Relaxed surfaces of RhAs3 (Im-3)

Miller indices refer to the conventional cell with roughly a = 8.5 Å. A slab's termination, or an adsorbate's site, needn't be the most stable one. Unless it was free, the lattice is the bulk crystal's, which may come from another functional.

A (100) slab (24 As and 8 Rh atoms), relaxed in RPBE with the first 16 atoms held:
32
Lattice="8.6198 0 0 0 8.6198 0 0 0 21.6975" pbc="T T F"
As 1.239 3.044 5.918
As 7.381 3.044 5.918
As 1.239 5.576 5.918
As 7.381 5.576 5.918
As 3.112 0 7.312
As 5.508 0 7.312
As 4.31 3.165 7.57
As 4.31 5.455 7.57
Rh 2.155 2.155 8.075
Rh 6.465 2.155 8.075
Rh 2.155 6.465 8.075
Rh 6.465 6.465 8.075
As 0 1.262 8.925
As 0 7.357 8.925
As 1.305 4.31 8.968
As 7.315 4.31 8.968
As 3.039 1.278 10.23
As 5.581 1.278 10.23
As 3.039 7.342 10.23
As 5.581 7.342 10.23
As 0 1.253 11.517
As 0 7.367 11.517
As 1.264 4.31 11.551
As 7.356 4.31 11.551
Rh 2.189 2.114 12.294
Rh 6.43 2.114 12.294
Rh 2.189 6.506 12.294
Rh 6.43 6.506 12.294
As 4.31 3.13 12.854
As 4.31 5.49 12.854
As 3.067 0 13.177
As 5.552 0 13.177

A (100) slab with N added as an adsorbate (24 As, 1 N and 8 Rh atoms), relaxed in RPBE with the first 16 atoms held:
33
Lattice="8.6198 0 0 0 8.6198 0 0 0 21.6975" pbc="T T F"
As 3.07 0 6.024
As 5.55 0 6.024
As 4.31 3.132 6.328
As 4.31 5.488 6.328
Rh 2.193 2.123 6.905
Rh 6.427 2.123 6.905
Rh 2.193 6.497 6.905
Rh 6.427 6.497 6.905
As 0 1.262 7.662
As 1.305 4.31 7.705
As 7.315 4.31 7.705
As 0 7.357 7.662
As 3.048 1.305 8.968
As 5.572 1.305 8.968
As 3.048 7.315 8.968
As 5.572 7.315 8.968
As 1.264 4.31 10.241
As 7.316 4.31 10.246
As 8.609 1.257 10.263
As 8.609 7.363 10.263
Rh 6.445 2.132 11.113
Rh 2.145 2.158 11.111
Rh 2.145 6.462 11.111
Rh 6.445 6.488 11.113
As 4.3 3.156 11.584
As 4.3 5.463 11.584
As 5.428 0 11.835
As 3.043 0 11.93
As 1.337 3.073 13.331
As 1.337 5.547 13.331
As 7.489 2.677 13.453
As 7.489 5.942 13.453
N 6.782 4.31 13.557

A (100) slab with N added as an adsorbate (24 As, 1 N and 8 Rh atoms), relaxed in RPBE with the first 16 atoms held:
33
Lattice="8.6198 0 0 0 8.6198 0 0 0 21.6975" pbc="T T F"
As 1.239 3.044 5.918
As 7.381 3.044 5.918
As 1.239 5.576 5.918
As 7.381 5.576 5.918
As 3.112 0 7.312
As 5.508 0 7.312
As 4.31 3.165 7.57
As 4.31 5.455 7.57
Rh 2.155 2.155 8.075
Rh 6.465 2.155 8.075
Rh 2.155 6.465 8.075
Rh 6.465 6.465 8.075
As 0 1.262 8.925
As 0 7.357 8.925
As 1.305 4.31 8.968
As 7.315 4.31 8.968
As 3.035 1.284 10.261
As 5.579 1.283 10.259
As 3.035 7.336 10.261
As 5.579 7.337 10.259
As 8.613 1.257 11.493
As 1.26 4.31 11.548
As 7.348 4.31 11.549
As 8.613 7.363 11.493
Rh 2.139 2.125 12.299
Rh 6.467 2.125 12.3
Rh 2.139 6.494 12.299
Rh 6.467 6.494 12.3
As 4.303 3.133 12.886
As 4.303 5.487 12.886
As 2.614 0 13.477
As 5.994 0 13.479
N 4.304 0 13.978

A (100) slab (24 As and 8 Rh atoms), relaxed in RPBE with the first 16 atoms held:
32
Lattice="8.6198 0 0 0 8.6198 0 0 0 21.6975" pbc="T T F"
As 3.07 0 6.024
As 5.55 0 6.024
As 4.31 3.132 6.328
As 4.31 5.488 6.328
Rh 2.193 2.123 6.905
Rh 6.427 2.123 6.905
Rh 2.193 6.497 6.905
Rh 6.427 6.497 6.905
As 0 1.262 7.662
As 1.305 4.31 7.705
As 7.315 4.31 7.705
As 0 7.357 7.662
As 3.048 1.305 8.968
As 5.572 1.305 8.968
As 3.048 7.315 8.968
As 5.572 7.315 8.968
As 0.003 1.257 10.268
As 1.276 4.31 10.27
As 7.34 4.31 10.267
As 0.003 7.363 10.268
Rh 2.147 2.152 11.13
Rh 6.48 2.158 11.138
Rh 2.147 6.468 11.13
Rh 6.48 6.462 11.138
As 4.313 3.164 11.629
As 4.313 5.456 11.629
As 3.114 0 11.908
As 5.508 0 11.877
As 7.34 3.031 13.318
As 1.204 3.051 13.262
As 1.204 5.569 13.262
As 7.34 5.589 13.318

A (100) slab (36 As and 12 Rh atoms), relaxed in r2SCAN with the first 16 atoms held:
48
Lattice="8.4995 0 0 0 8.4995 0 0 0 25.8509" pbc="T T F"
As 1.288 4.25 11.42
As 7.211 4.25 11.42
As 0 1.238 11.469
As 0 7.261 11.469
Rh 2.125 2.125 12.306
Rh 6.375 2.125 12.306
Rh 2.125 6.375 12.306
Rh 6.375 6.375 12.306
As 4.25 3.011 13.143
As 4.25 5.488 13.143
As 2.962 0 13.193
As 5.538 0 13.193
As 1.238 2.962 14.431
As 7.261 2.962 14.431
As 1.238 5.538 14.431
As 7.261 5.538 14.431
As 3.012 0 7.262
As 5.488 0 7.262
As 4.25 3.093 7.636
As 4.25 5.407 7.636
Rh 2.164 2.072 8.173
Rh 6.335 2.072 8.173
Rh 2.164 6.428 8.173
Rh 6.335 6.428 8.173
As 0 1.226 8.92
As 1.251 4.25 8.9
As 7.249 4.25 8.9
As 0 7.273 8.92
As 3.004 1.271 10.204
As 5.496 1.271 10.204
As 3.004 7.229 10.204
As 5.496 7.229 10.204
As 2.991 0 15.718
As 5.508 0 15.718
As 4.25 3.021 15.713
As 4.25 5.478 15.713
Rh 2.132 2.134 16.543
Rh 6.368 2.134 16.543
Rh 2.132 6.365 16.543
Rh 6.368 6.365 16.543
As 0 1.125 17.022
As 0 7.375 17.022
As 1.171 4.25 17.347
As 7.329 4.25 17.347
As 3.036 1.238 18.691
As 5.463 1.238 18.691
As 3.036 7.261 18.691
As 5.463 7.261 18.691

A (110) slab (24 As and 8 Rh atoms), relaxed in r2SCAN with the first 13 atoms held:
32
Lattice="7.3607 0 0 -2.4536 6.9398 0 0 0 25.4845" pbc="T T F"
As 3.449 1.25 10.483
As 4.878 3.272 10.483
Rh 1.227 1.735 11.394
As 1.459 4.174 11.359
Rh 3.68 5.205 11.394
As -1.459 6.236 11.429
As 4.936 0.198 12.304
As 6.366 2.22 12.304
As -0.029 5.225 13.18
As 2.425 1.913 13.523
As 3.912 4.016 13.523
Rh 3.68 0 14.399
Rh -1.227 3.47 14.399
As 1.464 0.485 7.436
As 4.883 1.752 7.399
As 4.938 5.398 7.436
Rh 3.689 0.1 8.468
Rh 6.042 3.429 8.468
As 0.072 1.494 9.217
As 3.523 6.374 9.217
As 0.023 5.189 9.576
As 0.988 2.953 15.264
As 2.453 5.024 15.264
As 4.99 1.676 15.655
As -1.416 4.695 16.523
As 0.009 6.709 16.523
As 6.596 0.541 17.151
Rh 1.257 1.765 17.253
Rh 3.662 5.166 17.253
As 3.439 2.773 17.358
As 0.049 3.661 18.266
As 1.472 5.674 18.266

A (111) slab (60 As and 20 Rh atoms), relaxed in r2SCAN:
80
Lattice="12.0201 0 0 6.01 10.4097 0 0 0 26.6653" pbc="T T F"
As 7.17 8.416 7.323
As 11.197 5.429 7.402
As 13.484 7.005 7.555
As 3.792 1.206 8.129
As 9.074 2.798 8.109
As 5.114 6.555 8.191
Rh 6.149 10.287 8.483
Rh 5.93 0.034 8.645
Rh 9.076 5.19 8.554
Rh 14.975 5.327 8.562
As 9.051 7.704 8.572
As 13.852 8.992 8.732
As 12.778 4.405 8.777
As 10.84 1.71 9.565
As 7.276 1.775 9.576
As 3.86 3.24 9.552
As 6.849 5.422 9.59
As 2.126 0.168 9.688
As 5.142 8.524 9.722
As 9.897 4.659 10.661
As 15.028 6.277 10.693
As 11.115 9.897 10.731
Rh 5.985 3.461 10.846
Rh 12.014 3.483 10.888
Rh 9.018 8.655 10.901
Rh 15.022 8.717 10.918
As 9.086 0.736 11.069
As 2.074 2.228 11.096
As 6.904 7.471 11.115
As 5.132 1.586 12.142
As 8.062 3.641 12.116
As 4.817 5.175 12.115
As 13.251 5.228 12.08
As 9.917 6.717 12.068
As 12.906 8.88 12.106
As 11.145 2.894 13.096
As 15.951 8.223 13.127
As 8.969 9.699 13.126
Rh 3.005 1.735 13.333
Rh 9.015 1.735 13.333
Rh 6.01 6.94 13.333
Rh 12.02 6.94 13.333
As 3.051 4.18 13.539
As 8.089 5.657 13.538
As 6.885 0.576 13.57
As 12.899 1.884 14.524
As 15.978 10.239 14.549
As 11.134 4.999 14.56
As 14.123 7.162 14.598
As 7.203 8.704 14.551
As 10.789 8.652 14.586
As 3.936 1.242 15.569
As 8.944 2.734 15.596
As 5.116 6.408 15.55
Rh 9.018 5.162 15.748
Rh 0.025 0.009 15.82
Rh 15.022 5.224 15.764
Rh 12.026 10.396 15.778
As 12.925 3.983 15.934
As 9.012 7.603 15.972
As 14.144 9.22 16.005
As 6.878 5.356 16.944
As 3.884 3.302 16.977
As 2.15 0.23 17.113
As 10.754 1.694 17.089
As 7.19 1.76 17.1
As 5.171 8.458 17.076
As 10.188 4.887 17.933
As 11.262 9.475 17.889
Rh 12.1 3.436 18.02
As 14.989 6.175 18.093
Rh 9.065 8.552 18.103
Rh 14.965 8.69 18.111
Rh 5.871 3.593 18.183
As 2.218 2.263 18.536
As 6.906 7.325 18.475
As 8.956 0.672 18.556
As 10.556 6.875 19.11
As 4.85 5.464 19.343
As 12.844 8.45 19.263

A (510) slab (84 As and 28 Rh atoms), relaxed in r2SCAN with the first 44 atoms held:
112
Lattice="8.4995 0 0 -4.2497 21.6695 0 0 0 27.2845" pbc="T T F"
As 4.25 17.341 11.409
Rh 2.125 0.833 11.537
Rh 6.375 0.833 11.537
As 4.25 5.995 11.665
As -1.288 12.882 11.78
As 1.288 12.882 11.78
As -1.238 7.248 11.967
As 1.238 7.248 11.967
As 4.25 8.521 12.171
Rh 2.125 5.001 12.371
Rh 6.375 5.001 12.371
As 0 1.48 12.571
As 3.011 2.753 12.775
As 5.488 2.753 12.775
As -1.288 18.788 12.961
As 1.288 18.788 12.961
As 0 4.006 13.076
Rh 2.125 9.168 13.204
Rh 6.375 9.168 13.204
As 4.25 14.33 13.332
As -1.288 21.217 13.447
As 1.288 21.217 13.447
As -1.238 15.583 13.634
As 1.238 15.583 13.634
As 4.25 16.855 13.838
Rh -2.125 13.335 14.038
Rh 2.125 13.335 14.038
As 0 9.815 14.238
As 3.011 11.087 14.442
As 5.488 11.087 14.442
As 2.962 5.453 14.628
As 5.538 5.453 14.628
As 0 12.341 14.743
Rh -2.125 17.502 14.871
Rh 2.125 17.502 14.871
As 0 0.995 14.999
As 2.962 7.882 15.114
As 5.538 7.882 15.114
As 3.011 2.248 15.301
As 5.488 2.248 15.301
As 0 3.52 15.504
Rh 2.125 0 15.704
Rh 6.375 0 15.704
As 0 18.149 15.905
As 0 5.571 7.312
Rh 2.01 5.835 8.397
Rh 6.49 5.835 8.397
As 0 11.036 8.399
As 0 13.465 8.918
As 3.088 12.175 9.029
As 5.412 12.175 9.029
Rh 2.07 10.025 9.15
Rh 6.43 10.025 9.15
As 4.25 6.495 9.237
As 1.25 2.017 9.504
As 7.25 2.017 9.505
As -1.232 7.759 9.49
As 1.232 7.759 9.49
As 4.25 8.972 9.684
Rh -2.075 14.12 9.967
Rh 2.075 14.12 9.967
As 1.251 4.433 10.138
As 7.249 4.433 10.138
As 0 19.363 10.083
As 4.25 0.049 10.652
As -3.108 20.49 10.664
As 3.108 20.49 10.664
Rh -2.084 18.349 10.817
Rh 2.084 18.349 10.817
As 4.25 14.885 10.863
As -1.227 16.09 11.13
As 1.227 16.09 11.13
As -1.273 10.447 11.31
As 1.273 10.447 11.31
As -3.011 19.446 16.071
As 3.011 19.446 16.071
As 2.966 13.791 16.295
As 5.534 13.791 16.295
Rh 2.121 4.155 16.536
Rh 6.379 4.155 16.535
As 0 20.617 16.532
As 0 9.372 16.705
As -2.98 16.255 16.753
As 2.98 16.255 16.753
As 3.02 10.601 16.975
As 5.48 10.601 16.975
As 0 11.864 17.193
As -1.125 6.171 17.399
As 1.125 6.171 17.4
Rh 2.113 8.365 17.366
Rh 6.387 8.365 17.366
As 4.25 4.977 17.487
As 1.227 0.46 17.943
As 7.272 0.459 17.943
As 4.25 7.261 17.999
Rh -2.142 12.547 18.199
Rh 2.142 12.547 18.199
As 0 17.515 18.286
As 1.237 2.889 18.503
As 7.262 2.889 18.503
As -3.016 19.027 18.524
As 3.017 19.027 18.523
Rh -2.173 16.727 18.902
Rh 2.173 16.727 18.902
As -1.152 14.555 19.15
As 1.152 14.555 19.151
As 4.25 13.258 19.267
As 4.25 15.635 19.555
As -1.26 8.585 19.722
As 1.259 8.584 19.722
As -1.176 11.04 19.931
As 1.175 11.04 19.93

A (501) slab (84 As and 28 Rh atoms), relaxed in r2SCAN with the first 41 atoms held:
112
Lattice="8.4995 0 0 4.2497 21.6695 0 0 0 26.9075" pbc="T T F"
As 4.25 18.208 11.312
As 7.261 12.098 11.403
As 9.738 12.098 11.403
As 2.962 6.425 11.531
As 5.538 6.425 11.531
As 4.25 20.636 11.797
Rh 2.125 4.167 11.984
Rh 6.375 4.167 11.984
As 4.25 9.368 12.171
As 1.288 1.91 12.437
As 7.211 1.91 12.437
As 7.261 17.906 12.565
As 9.738 17.906 12.565
As 4.25 11.796 12.656
Rh 2.125 8.334 12.817
Rh 6.375 8.334 12.817
As 8.499 4.872 12.978
As 7.261 20.432 13.07
As 9.738 20.432 13.07
As 2.962 14.759 13.198
As 5.538 14.759 13.198
As 8.499 7.301 13.464
Rh 6.375 12.502 13.651
Rh 10.624 12.502 13.651
As 4.25 17.702 13.838
As 7.211 10.244 14.104
As 9.787 10.244 14.104
As 3.011 4.571 14.232
As 5.488 4.571 14.232
As 4.25 20.131 14.323
Rh 6.375 16.669 14.484
Rh 10.624 16.669 14.484
As 8.499 13.207 14.645
As 3.011 7.097 14.737
As 5.488 7.097 14.737
As 1.288 1.424 14.865
As 7.211 1.424 14.865
As 8.499 15.635 15.131
Rh 6.375 20.836 15.318
Rh 10.624 20.836 15.318
As 8.499 4.367 15.504
As 8.499 5.85 7.499
Rh 2.175 4.883 8.008
Rh 6.325 4.883 8.008
As 8.499 8.13 8.057
As 7.243 11.331 8.276
As 9.756 11.331 8.276
As 4.25 3.765 8.51
Rh 2.07 9.116 8.771
Rh 6.43 9.116 8.771
As 1.237 1.273 9.14
As 7.262 1.273 9.14
As 2.991 6.837 9.058
As 5.508 6.837 9.058
As 8.499 14.329 9.192
Rh 6.411 13.223 9.556
Rh 10.588 13.223 9.556
As 4.25 9.834 9.659
As 8.499 16.596 9.69
As 1.239 3.704 9.789
As 7.261 3.704 9.789
As 7.299 19.718 9.94
As 9.7 19.718 9.94
As 4.25 12.249 10.132
Rh 6.414 17.509 10.42
Rh 10.585 17.509 10.42
As 2.996 15.234 10.709
As 5.504 15.234 10.709
As 4.25 1.044 10.876
As 7.255 9.591 10.917
As 9.744 9.591 10.917
As 4.25 3.461 11.023
Rh 2.149 0.033 11.141
Rh 6.351 0.033 11.141
As 7.219 18.586 15.831
As 9.78 18.586 15.831
As 3.003 12.929 15.895
As 5.496 12.929 15.895
As 4.25 0.046 15.981
As 8.499 6.779 15.981
Rh 2.119 3.339 16.144
Rh 6.381 3.339 16.144
As 4.25 2.255 16.422
As 5.485 15.439 16.374
As 11.514 15.439 16.374
As 7.241 9.763 16.565
As 9.758 9.763 16.565
Rh 2.123 7.492 16.969
Rh 6.376 7.492 16.969
As 8.499 12.732 17.172
As 3.074 5.257 17.357
As 5.426 5.257 17.357
As 5.504 21.109 17.641
As 11.495 21.109 17.641
As 4.25 8.395 17.666
As 8.499 15.165 17.664
Rh 6.396 11.679 17.802
Rh 10.603 11.679 17.802
As 1.188 1.914 17.955
As 7.311 1.914 17.955
As 4.25 10.615 18.043
As 7.277 18.092 18.254
As 9.722 18.092 18.254
Rh 6.27 15.855 18.539
Rh 10.729 15.855 18.539
As 7.326 8.165 19.148
As 9.673 8.165 19.148
As 3.07 13.594 19.053
As 5.43 13.594 19.053
As 4.25 16.489 19.44
As 7.25 10.536 19.869
As 9.749 10.536 19.869

A (510) slab (84 As and 28 Rh atoms), relaxed in r2SCAN with the first 49 atoms held:
112
Lattice="8.4995 0 0 -4.2497 21.6695 0 0 0 27.7897" pbc="T T F"
As 4.25 14.815 11.409
As -1.238 16.088 11.613
As 1.238 16.088 11.613
As -1.288 10.454 11.8
As 1.288 10.454 11.8
As 4.25 17.341 11.914
Rh 2.125 0.833 12.042
Rh 6.375 0.833 12.042
As 4.25 5.995 12.171
As -1.288 12.882 12.285
As 1.288 12.882 12.285
As -1.238 7.248 12.472
As 1.238 7.248 12.472
As 4.25 8.521 12.676
Rh 2.125 5.001 12.876
Rh 6.375 5.001 12.876
As 0 1.48 13.076
As 3.011 2.753 13.28
As 5.488 2.753 13.28
As -1.288 18.788 13.467
As 1.288 18.788 13.467
As 0 4.006 13.581
Rh 2.125 9.168 13.709
Rh 6.375 9.168 13.709
As 4.25 14.33 13.838
As -1.288 21.217 13.952
As 1.288 21.217 13.952
As -1.238 15.583 14.139
As 1.238 15.583 14.139
As 4.25 16.855 14.343
Rh -2.125 13.335 14.543
Rh 2.125 13.335 14.543
As 0 9.815 14.743
As 3.011 11.087 14.947
As 5.488 11.087 14.947
As 2.962 5.453 15.133
As 5.538 5.453 15.133
As 0 12.341 15.248
Rh -2.125 17.502 15.376
Rh 2.125 17.502 15.376
As 0 0.995 15.504
As 2.962 7.882 15.619
As 5.538 7.882 15.619
As 3.011 2.248 15.806
As 5.488 2.248 15.806
As 0 3.52 16.01
Rh 2.125 0 16.21
Rh 6.375 0 16.21
As 0 18.149 16.41
As 0 2.706 7.295
As 3.087 3.849 7.795
As 5.412 3.849 7.795
As 0 5.105 7.774
Rh 2.08 1.669 7.998
Rh 6.419 1.669 7.998
As -3.033 21.057 8.398
As 3.033 21.057 8.398
As 4.25 0.926 8.614
Rh 2.077 5.755 8.814
Rh 6.422 5.755 8.814
As 0 11.026 8.94
As 0 13.468 9.391
As 3.094 12.153 9.532
As 5.406 12.153 9.532
Rh 2.074 10.005 9.645
Rh 6.426 10.005 9.645
As 4.25 6.507 9.707
As -1.229 7.739 9.967
As 1.229 7.739 9.967
As 1.263 2.062 10.148
As 7.236 2.062 10.148
As 4.25 8.965 10.184
Rh -2.082 14.102 10.466
Rh 2.082 14.102 10.466
As 0 19.288 10.464
As 1.28 4.519 10.639
As 7.22 4.519 10.639
As -3.014 20.553 10.854
As 3.014 20.553 10.854
As 4.25 0.162 10.958
Rh -2.07 18.367 11.298
Rh 2.07 18.367 11.298
As -3.125 19.494 16.243
As 3.125 19.494 16.243
As 0 20.51 16.719
As 2.993 13.896 16.771
As 5.507 13.896 16.771
Rh 2.135 4.176 17.028
Rh 6.364 4.176 17.028
As 0 9.414 17.232
As -2.988 16.313 17.394
As 2.988 16.313 17.394
As 3.023 10.587 17.455
As 5.476 10.587 17.455
As 0 11.927 17.711
As -1.125 6.183 17.918
As 1.125 6.183 17.918
Rh 2.123 8.365 17.886
Rh 6.377 8.365 17.886
As 4.25 4.935 18.066
As 4.25 7.245 18.439
As 1.259 0.226 18.563
As 7.241 0.226 18.563
Rh -2.241 12.447 18.643
Rh 2.241 12.447 18.643
As 1.174 2.682 18.76
As 7.325 2.682 18.76
As 4.25 13.119 19.532
As -1.263 8.728 20.218
As 1.263 8.728 20.218
As -1.204 11.161 20.458
As 1.204 11.161 20.458

A (310) slab (48 As and 16 Rh atoms), relaxed in r2SCAN with the first 22 atoms held:
64
Lattice="8.4995 0 0 -4.2497 13.4388 0 0 0 25.4294" pbc="T T F"
As 0 12.925 10.672
As 1.288 3.862 10.826
As 7.211 3.862 10.826
As 4.25 8.333 11.011
Rh 2.125 0 11.778
Rh 6.375 0 11.778
As 4.25 5.106 12.546
As -1.288 9.576 12.73
As 1.288 9.576 12.73
As 0 0.514 12.884
As -1.238 6.312 13
As 1.238 6.312 13
Rh 2.125 4.032 13.122
Rh 6.375 4.032 13.122
As 3.011 1.751 13.244
As 5.488 1.751 13.244
As 4.25 7.55 13.36
As -1.288 11.926 13.514
As 1.288 11.926 13.514
As 0 2.957 13.698
Rh -2.125 8.063 14.466
Rh 2.125 8.063 14.466
As 0 2.467 7.332
As 3.016 6.905 7.313
As 5.484 6.905 7.313
Rh 2.081 1.303 7.885
Rh 6.419 1.303 7.885
As 3.099 3.488 7.935
As 5.401 3.488 7.935
As 0 4.762 8.024
As -3.018 12.415 7.967
As 3.018 12.415 7.967
As 3.02 9.244 8.172
As 5.479 9.244 8.172
As 4.25 0.456 8.402
Rh 2.121 5.382 9.092
Rh 6.378 5.382 9.092
As 0 10.562 9.737
As 1.263 1.478 10.071
As 7.236 1.478 10.071
As 4.25 5.941 10.174
As -3.009 11.673 10.346
As 3.009 11.673 10.346
Rh -2.111 9.429 10.459
Rh 2.111 9.429 10.459
As -1.233 7.141 10.557
As 1.233 7.141 10.557
As 4.25 13.227 15.303
As 3.001 4.319 15.403
As 5.499 4.319 15.403
As 0 8.718 15.456
As 3.02 0.946 15.637
As 5.479 0.946 15.637
As -3.108 9.97 15.554
As 3.108 9.97 15.554
Rh -2.081 12.106 15.708
Rh 2.081 12.106 15.708
As 0 2.183 16.057
As 2.999 6.635 16.338
As 5.501 6.635 16.338
As 0 10.993 16.318
Rh 2.246 2.713 16.962
Rh 6.253 2.713 16.962
As 4.25 2.865 18.083
